Relaxed structures: amorphous Hf45Zr35Si20 oxide

A learned potential made each cell by melting and quenching, and DFT then relaxed it at 0 K.

A cell of the glass, with its volume free (Hf15O68Si7Zr12), relaxed in r2SCAN+rVV10:
102
Lattice="10.9538 0 0 0 10.9538 0 0 0 10.9538" pbc="T T T"
O 6.312 2.513 0.071
O 3.802 7.301 0.254
Zr 10.749 5.578 0.36
O 6.7 7.625 0.705
O 0.526 7.878 0.794
Hf 10.113 9.372 1.048
Zr 4.987 3.616 1.153
Hf 5.151 8.505 1.189
Zr 7.005 0.908 1.406
O 2.942 0.085 1.466
O 3.026 3.156 1.614
O 9.428 6.452 1.615
O 1.052 4.682 1.659
O 5.396 5.282 2.007
O 5.56 10.373 2.008
O 8.457 10.399 2.139
O 8.213 2.192 2.193
O 10.912 10.587 2.501
O 5.337 2.041 2.584
Hf 4.095 0.412 3.02
Si 8.875 6.226 3.09
O 4.989 7.826 3.178
Hf 1.682 3.544 3.29
O 8.002 4.83 3.292
O 7.713 7.28 3.422
Si 9.537 10.652 3.358
O 10.788 3.083 3.525
Zr 6.128 6.073 3.654
Hf 8.841 2.999 3.846
O 2.994 1.83 4.114
O 10.164 6.041 4.076
O 9.54 9.184 4.14
O 9.235 0.898 4.397
O 3.231 10.044 4.379
O 4.84 4.567 4.514
O 2.067 4.642 4.85
O 5.321 0.522 4.872
Zr 4.866 2.607 5.008
O 6.952 2.96 4.968
Zr 4.685 8.623 5.09
Si 10.228 9.128 5.58
O 6.718 9.227 5.568
O 0.262 10.425 5.644
Hf 2.195 0.264 5.744
Si 10.043 6.215 5.688
O 5.614 6.773 5.684
O 3.136 7.406 5.681
O 1.021 1.935 5.884
O 9.087 3.039 5.937
O 0.024 7.668 5.875
Hf 3.787 5.449 6.044
O 8.487 6.501 5.97
O 3.412 3.325 6.434
Zr 10.07 1.257 6.482
Si 7.493 2.737 6.553
O 10.73 5.119 6.581
Hf 6.264 10.943 6.605
O 9.16 9.234 6.76
O 7.928 1.127 6.869
O 5.724 2.271 6.868
Hf 1.225 3.765 6.923
Zr 7.318 7.775 6.974
O 4.811 9.455 7.025
O 2.191 9.668 7.129
Zr 1.77 7.606 7.249
O 3.379 0.924 7.259
O 2.167 5.629 7.321
O 10.711 2.634 7.944
O 7.501 3.642 7.926
O 4.655 4.894 7.872
O 10.217 0.197 8.198
Zr 4.093 2.709 8.323
O 8.746 7.389 8.425
O 7.352 9.615 8.373
Zr 3.674 10.195 8.533
O 5.613 0.429 8.564
O 2.184 3.233 8.715
O 6.196 7.109 8.668
O 3.255 7.717 8.703
O 0.501 8.169 8.835
Hf 9.667 9.243 8.859
Hf 4.671 6.055 9.483
Si 6.41 10.306 9.524
Hf 10.579 1.633 9.714
O 3.623 1.11 9.908
Zr 7.715 3.622 9.876
Hf 7.725 6.86 10.109
O 5.127 9.48 10.13
O 2.283 9.94 10.188
O 8.806 2.054 10.288
O 3.992 4.128 10.298
O 6.325 5.194 10.344
O 8.929 5.235 10.279
O 1.617 5.804 10.277
Hf 1.979 7.813 10.406
O 0.012 3.673 10.474
O 10.464 10.522 10.505
O 8.942 8.454 10.628
O 7.333 10.842 10.68
Hf 1.99 3.702 10.831
Si 2.527 0.451 10.924
O 1.35 1.576 10.901

A cell of the glass, with its volume free (Hf15O66Si6Zr12), relaxed in r2SCAN+rVV10:
99
Lattice="10.6312 0 0 0 10.6312 0 0 0 10.6312" pbc="T T T"
Zr 2.399 4.665 0.198
O 5.56 9.508 0.246
O 2.568 10.546 0.225
O 5.673 1.821 0.386
O 9.135 5.655 0.371
O 2.801 6.727 0.395
O 0.543 3.875 0.554
Zr 0.714 9.748 0.579
Hf 5.046 7.422 0.709
Hf 7.909 9.265 0.728
O 3.905 3.694 1.014
O 9.672 8.169 1.145
O 7.935 0.547 1.373
Hf 10.076 2.468 1.424
Zr 7.505 5.438 1.37
O 6.904 7.476 1.359
O 8.335 3.355 1.451
Zr 4.044 10.584 1.539
O 0.233 0.67 2.011
O 3.901 8.599 1.963
Hf 6.876 2.058 2.116
O 6.134 4.074 2.255
Si 4.544 4.416 2.313
O 4.515 6.065 2.265
O 1.242 8.806 2.318
O 2.295 4.991 2.419
Hf 2.485 7.215 2.467
O 5.123 1.212 2.828
O 0.442 6.305 2.815
O 8.06 9.002 2.942
O 2.815 0.349 3.099
O 0.071 3.498 3.249
Si 0.957 4.842 3.347
O 8.184 6.058 3.29
Hf 9.608 7.612 3.251
O 4.094 3.766 3.771
Hf 0.868 0.141 3.894
O 7.431 2.196 4.027
O 5.618 8.86 4.053
Si 7.181 9.101 4.297
Zr 3.879 1.674 4.402
O 3.001 7.238 4.438
O 10.354 9.116 4.368
O 10.046 1.205 4.695
O 1.871 1.854 4.833
O 1.434 4.85 4.923
O 5.476 6.271 4.886
O 7.419 10.45 5.072
Zr 3.639 5.284 5.248
Zr 7.385 5.824 5.224
Si 6.988 1.343 5.317
O 9.988 6.763 5.259
O 7.747 7.976 5.385
Hf 0.198 2.763 5.524
Hf 4.501 8.208 5.533
O 5.401 1.486 5.626
O 3.64 10.094 5.575
O 9.329 4.254 5.829
O 6.691 4.17 6.086
O 1.195 10.044 6.189
Hf 10.511 8.526 6.294
O 3.778 3.712 6.359
O 7.745 1.625 6.721
Si 2.635 10.362 6.836
Zr 0.05 5.59 6.875
O 4.026 6.583 6.934
O 1.397 7.259 6.976
O 5.708 8.845 7.132
O 1.14 3.853 7.215
Zr 8.012 3.501 7.349
O 9.218 9.725 7.3
O 2.64 1.237 7.353
O 6.982 6.332 7.43
O 10.018 2.126 7.551
Zr 7.681 8.352 7.698
O 9.586 7.234 7.761
O 3.132 9.331 8.02
Hf 3.517 2.834 8.072
O 9.372 4.637 8.409
Hf 5.361 5.734 8.535
Zr 8.912 0.667 8.645
O 4.906 1.2 8.684
O 5.479 3.589 8.732
Zr 2.488 7.165 8.731
Hf 5.09 9.749 8.849
O 7.107 10.145 8.836
O 3.416 5.2 8.966
Hf 0.241 3.387 9.052
O 7.562 2.254 9.158
O 0.883 5.729 9.183
O 4.644 7.636 9.299
Si 5.976 2.188 9.501
O 2.206 2.995 9.536
O 7.992 7.894 9.646
O 0.984 8.268 9.748
Hf 9.876 7.05 9.859
O 10.06 1.839 10.102
O 9.536 10.011 10.136
O 5.984 5.68 10.445

A cell of the glass, with its volume free (Hf15O66Si7Zr11), relaxed in r2SCAN+rVV10:
99
Lattice="10.6503 0 0 0 10.6503 0 0 0 10.6503" pbc="T T T"
Hf 6.963 5.093 0.075
Zr 0.339 8.328 0.06
O 5.95 9.589 0.095
Hf 8.731 1.984 0.247
O 10.614 1.15 0.293
O 10.154 3.983 0.278
O 3.514 -0.001 0.458
Hf 3.889 4.949 0.46
O 3.789 2.793 0.742
Zr 4.247 8.545 0.834
O 7.638 3.49 1.115
O 2.009 4.786 1.076
Zr 7.667 8.692 1.11
Hf 1.054 3.029 1.219
O 8.182 0.391 1.516
O 10.278 9.473 1.565
O 5.633 4.989 1.67
O 3.564 6.586 1.794
O 0.819 7.263 1.817
O 5.884 7.798 1.96
O 8.733 7.414 2.064
O 1.836 1.434 2.246
O 5.768 1.397 2.175
O 9.926 2.325 2.254
Zr 3.811 0.887 2.446
O 3.842 9.477 2.633
Hf 0.089 0.423 2.692
Si 7.159 0.793 2.728
Zr 1.82 5.904 2.95
Zr 6.597 3.751 3.104
O 0.777 4.089 3.172
Zr 10.198 8.119 3.278
O 6.934 9.915 3.322
Hf 4.877 6.747 3.434
O 7.749 2.018 3.623
O 1.204 9.597 3.584
O 8.347 4.634 3.758
O 3.505 4.93 3.827
Zr 9.793 3.314 4.07
O 2.923 7.296 4.057
O 9.322 10 4.08
O 5.054 3.039 4.179
O 6.251 5.572 4.333
O 0.38 6.683 4.379
O 3.626 0.63 4.483
O 0.354 1.459 4.57
O 8.303 7.795 4.613
Zr 2.963 9.206 4.568
Si 7.877 9.394 4.602
O 5.089 8.133 4.898
Si 3.968 3.937 5.007
Hf 7.954 5.949 5.517
O 2.949 2.89 5.789
O 9.811 4.849 5.821
O 9.109 2.222 5.945
O 7.084 9.769 5.921
Si 10.506 1.355 6.098
O 1.524 8.587 6.103
O 4.598 4.731 6.314
O 1.931 5.218 6.361
Hf 3.988 1.233 6.533
Zr 0.629 6.657 6.463
O 3.854 9.823 6.5
O 5.771 2.003 6.66
Hf 5.623 8.587 6.743
O 7.451 4.363 6.81
O 10.528 0.1 7.066
O 0.63 2.49 7.109
O 6.82 7.004 7.053
O 9.382 7.017 7.172
Zr 9.258 3.639 7.433
Hf 5.682 3.731 7.572
Hf 2.136 3.86 7.714
Hf 2.273 9.196 7.814
O 2.454 0.66 8.069
O 3.975 7.926 8.051
O 3.872 2.814 8.178
O 1.645 7.228 8.263
O 0.238 4.682 8.42
O 6.844 9.288 8.409
O 4.945 0.423 8.741
Hf 8.182 7.694 8.656
Hf 0.459 1.033 8.91
O 9.385 2.188 8.911
O 2.958 5.242 9.14
Si 3.16 6.923 9.142
O 8.475 4.823 9.227
O 0.864 9.725 9.289
Si 6.311 10.497 9.407
O 5.65 4.28 9.574
O 1.708 2.538 9.721
O 7.253 1.076 9.806
Hf 3.55 1.535 9.832
Si 10.036 5.073 9.76
O 10.096 6.64 10.013
O 8.957 8.956 10.042
O 4.544 6.73 10.176
O 7.295 7.029 10.332
O 2.524 8.037 10.318

A cell of the glass, with its volume free (Hf15O68Si7Zr12), relaxed in r2SCAN+rVV10:
102
Lattice="10.8252 0 0 0 10.8252 0 0 0 10.8252" pbc="T T T"
Hf 10.345 1.147 0.303
O 5.7 0.493 0.637
Hf 4.882 9.289 0.551
Hf 10.66 7.643 0.953
O 8.972 10.36 1.077
O 1.259 0.485 1.167
O 3.556 6.239 1.221
O 8.523 4.265 1.305
Zr 10.607 4.302 1.293
O 3.938 2.13 1.474
O 1.868 3.998 1.593
Si 5.442 1.504 1.94
O 6.583 2.636 1.89
O 0.525 6.14 2.015
O 0.969 8.933 1.986
O 10.238 2.223 2.054
O 3.513 9.931 2.072
O 5.593 8.502 2.203
Si 1.933 10.235 2.193
Si 2.857 3.002 2.371
O 9.349 8.218 2.563
Si 8.783 9.76 2.569
Zr 2.61 5.879 2.909
Hf 8.067 3.504 3.166
O 5.261 0.8 3.35
O 1.988 2.162 3.419
O 3.6 4.001 3.421
O 7.44 10.123 3.376
O 9.868 4.438 3.498
O 9.978 10.445 3.474
Zr 5.214 9.634 3.743
Hf 0.148 1.41 3.809
O 1.863 7.56 3.847
O 1.597 10.539 3.79
O 6.695 4.567 3.991
Hf 0.21 8.651 4.103
O 8.782 1.853 4.186
O 4.073 6.404 4.278
O 1.685 5.331 5.066
O 3.75 9.083 5.129
O 10.179 7.122 5.166
Hf 7.827 0.383 5.258
O 0.462 2.972 5.332
Hf 5.683 5.666 5.287
Zr 2.734 3.341 5.388
Zr 10.363 5.027 5.368
O 6.559 7.562 5.397
O 6.11 10.115 5.601
O 3.139 1.469 5.806
O 8.306 5.609 5.83
Zr 2.568 7.199 5.802
O 8.952 9.547 5.772
O 0.354 0.704 5.857
O 1.109 8.972 5.874
O 4.497 4.133 5.986
O 6.635 1.765 6.146
Hf 2.471 10.513 6.126
O 9.264 3.456 6.407
Hf 8.454 7.61 6.356
Si 10.322 2.169 6.552
O 4.334 6.929 6.78
Hf 5.388 8.669 6.801
O 9.065 1.038 6.865
O 2.536 3.882 7.419
O 6.165 5.164 7.441
Zr 10.327 10.286 7.425
Hf 8.061 4.55 7.626
O 0.117 5.177 7.566
O 3.768 9.623 7.566
Si 6.355 1.692 7.706
O 1.793 7.4 7.847
O 9.897 8.424 7.791
O 6.971 8.21 7.945
O 0.222 2.33 7.983
O 1.454 10.449 8.028
O 4.773 2.072 8.058
Hf 4.433 4.176 8.093
O 8.746 6.442 8.081
O 6.592 0.288 8.507
O 7.27 2.815 8.481
Hf 10.775 6.862 8.736
Zr 1.086 3.853 8.94
Hf 2.453 8.995 9.051
O 9.705 10.739 9.425
O 3.483 5.362 9.45
Zr 7.41 7.046 9.637
O 7.963 4.947 9.67
O 2.532 2.613 9.751
Zr 4.058 1.588 10.016
O 3.931 7.906 10.143
Zr 7.776 10.642 10.078
O 5.269 3.307 10.179
O 0.904 8.246 10.15
O 3.515 10.43 10.185
O 0.264 5.482 10.275
O 10.764 2.965 10.502
O 5.797 6.184 10.545
O 9.167 7.489 10.46
O 6.704 8.956 10.498
Si 4.182 6.301 10.561
O 8.273 1.683 10.737
Zr 7.216 3.411 10.664

A cell of the glass, with its volume free (Hf15O66Si6Zr12), relaxed in r2SCAN+rVV10:
99
Lattice="10.6222 0 0 0 10.6222 0 0 0 10.6222" pbc="T T T"
Hf 0.972 1.024 0.181
O 4.942 0.522 0.406
Hf 4.017 2.245 0.372
O 1.728 7.461 0.54
O 2.075 9.918 0.704
Hf 6.97 3.581 0.819
O 4.167 6.439 0.82
O 9.461 8.409 0.831
O 10.41 2.487 0.902
O 3.124 4.061 0.958
O 0.708 5.063 0.955
Zr 6.406 10.027 1.01
O 6.922 7.861 1.137
O 7.672 1.852 1.41
O 8.727 4.527 1.469
O 6.366 5.551 1.53
Hf 8.522 6.583 1.496
O 4.761 8.749 1.521
Si 5.468 7.186 1.606
O 10.514 0.136 1.748
O 2.433 1.633 1.735
O 5.269 3.038 1.873
Zr 0.755 8.824 1.876
Hf 9.357 1.617 2.412
Zr 4.381 4.794 2.418
O 7.745 10.268 2.6
O 10.369 6.821 2.73
Hf 0.735 4.999 2.975
O 5.023 6.759 3.177
O 10.492 3.224 3.303
O 2.626 5.621 3.347
Si 2.618 1.42 3.358
O 2.038 8.511 3.358
O 7.995 7.677 3.527
O 3.942 0.456 3.57
Si 8.355 9.308 3.715
O 9.984 9.264 3.776
O 2.955 2.884 3.997
O 7.614 3.858 4.065
O 1.348 0.816 4.169
O 4.985 4.429 4.307
Zr 3.314 7.46 4.394
O 9.143 1.449 4.464
O 5.14 8.78 4.474
O 10.284 5.296 4.748
Si 4.557 10.269 4.837
Hf 10.322 7.403 4.913
Hf 9.376 3.52 5.035
Si 6.438 4.254 5.07
O 7.773 9.524 5.213
Hf 6.787 7.625 5.268
O 1.578 6.935 5.484
Zr 10.576 0.428 5.574
O 5.675 0.505 5.601
Hf 3.756 3.551 5.745
O 6.542 5.735 5.713
O 3.326 9.857 5.836
O 5.776 3.163 6.118
O 0.106 9.07 6.126
O 8.784 7.076 6.166
O 1.988 4.271 6.407
O 3.914 7.023 6.392
O 10.517 2.499 6.465
O 8.133 3.728 6.7
O 3.262 2.089 6.988
O 6.375 8.352 7.084
Hf 6.852 10.528 7.092
O 8.953 0.409 7.187
O 1.166 0.48 7.347
Zr 2.22 6.08 7.31
Zr 3.367 0.124 7.646
O 4.465 4.789 7.571
Hf 1.483 2.781 7.861
O 6.951 1.765 7.993
Hf 8.909 2.308 7.961
O 0.563 7.056 7.982
Zr 6.224 3.779 8.094
Zr 8.97 6.321 8.145
Hf 5.219 6.934 8.083
Zr 0.483 9.142 8.073
O 5.173 10.511 8.207
O 9.949 4.592 8.259
O 6.896 5.774 8.439
O 9.14 8.396 8.731
O 2.443 9.252 8.719
O 1.788 4.479 9.02
O 3.247 6.733 9.017
O 10.617 2.244 9.169
O 2.577 1.694 9.54
O 5.21 8.201 9.58
O 8.063 3.406 9.654
O 10.42 10.21 9.786
O 5.424 3.329 9.932
Si 9.098 9.269 10.108
O 7.74 10.109 10.147
O 9.062 6.126 10.212
Zr 9.979 4.149 10.316
Zr 3.405 8.53 10.486
Hf 2.407 5.615 10.568

A cell of the glass, with its volume free (Hf15O66Si7Zr11), relaxed in r2SCAN+rVV10:
99
Lattice="10.8206 0 0 0 10.8206 0 0 0 10.8206" pbc="T T T"
O 7.743 2.11 0.023
O 0.413 6.674 0.192
Hf 3.533 4.722 0.374
O 1.757 8.929 0.442
O 7.319 10.138 0.486
O 4.229 9.911 0.557
Zr 8.492 3.983 0.671
O 7.639 5.785 0.698
Hf 8.895 0.566 0.78
O 1.591 4.003 0.808
Zr 9.212 7.114 0.82
O 5.364 5.267 0.915
O 5.885 7.954 1.206
Zr 0.989 2.167 1.547
O 0.25 10.739 1.491
Hf 3.862 8.256 1.605
O 9.74 2.456 1.661
O 9.722 5.375 1.84
Hf 0.918 5.634 1.942
Si 1.048 9.337 1.864
O 2.674 6.561 1.981
O 8.435 8.163 2.326
Hf 6.906 9.339 2.381
O 7.402 3.48 2.524
O 3.754 4.143 2.462
O 0.165 8.115 2.458
O 8.094 0.396 2.659
Zr 5.763 4.606 2.842
O 2.331 9.565 2.84
O 2.451 1.701 2.94
O 0.992 3.791 3.144
O 4.954 8.807 3.27
Zr 8.617 2.258 3.662
O 10.542 1.375 3.811
O 6.331 6.148 3.883
O 0.415 5.979 4.026
Hf 2.934 0.181 4.228
O 4.939 0.332 4.218
Zr 2.99 3.345 4.155
O 5.091 3.445 4.478
Si 0.222 4.412 4.485
Hf 10.4 7.839 4.504
O 9.59 3.805 4.686
O 7.181 8.994 4.716
O 9.709 9.802 4.737
Si 10.583 0.335 5.014
O 7.386 1.601 5.101
Hf 5.215 9.286 5.221
O 8.988 6.823 5.266
O 1.259 0.004 5.443
O 3.319 1.833 5.439
O 1.458 4.109 5.527
Hf 7.102 6.68 5.566
Hf 5.428 1.795 5.698
O 3.34 9.601 5.757
O 0.806 8.179 5.964
Zr 7.989 10.38 6.149
O 9.7 0.899 6.272
O 5.285 7.522 6.301
O 6.813 4.981 6.549
O 6.008 10.666 6.506
O 3.634 5.429 6.686
Zr 1.81 9.396 7.121
Si 4.331 6.712 7.417
O 8.134 8.883 7.387
O 5.275 2.279 7.636
Zr 2.061 4.531 7.583
O 8.197 2.932 7.717
Si 7.618 4.484 7.849
O 10.803 3.629 7.875
O 8.859 5.537 7.926
O 3.081 7.683 7.898
O 2.475 2.693 7.987
O 0.737 0.311 8.091
Zr 9.998 1.744 8.157
O 0.617 6.012 8.319
O 8.089 0.551 8.467
Si 10.216 4.994 8.615
O 5.36 6.311 8.584
O 0.937 8.74 8.859
O 3.329 10.334 8.926
Hf 6.727 2.1 9.056
Zr 3.462 1.694 9.3
O 6.909 4.221 9.315
Hf 7.822 9.389 9.322
O 2.673 5.236 9.418
O 5.784 8.91 9.368
O 5.404 0.678 9.698
Hf 1.912 7.193 9.707
Si 4.697 10.023 9.846
O 8.014 7.526 9.974
Hf 0.764 10.454 10.014
O 10.283 1.353 10.114
O 9.817 4.476 10.08
O 4.289 3.076 10.42
Hf 6.071 6.739 10.413
O 9.639 9.711 10.38
O 3.82 7.116 10.646
O 1.994 1.255 10.735
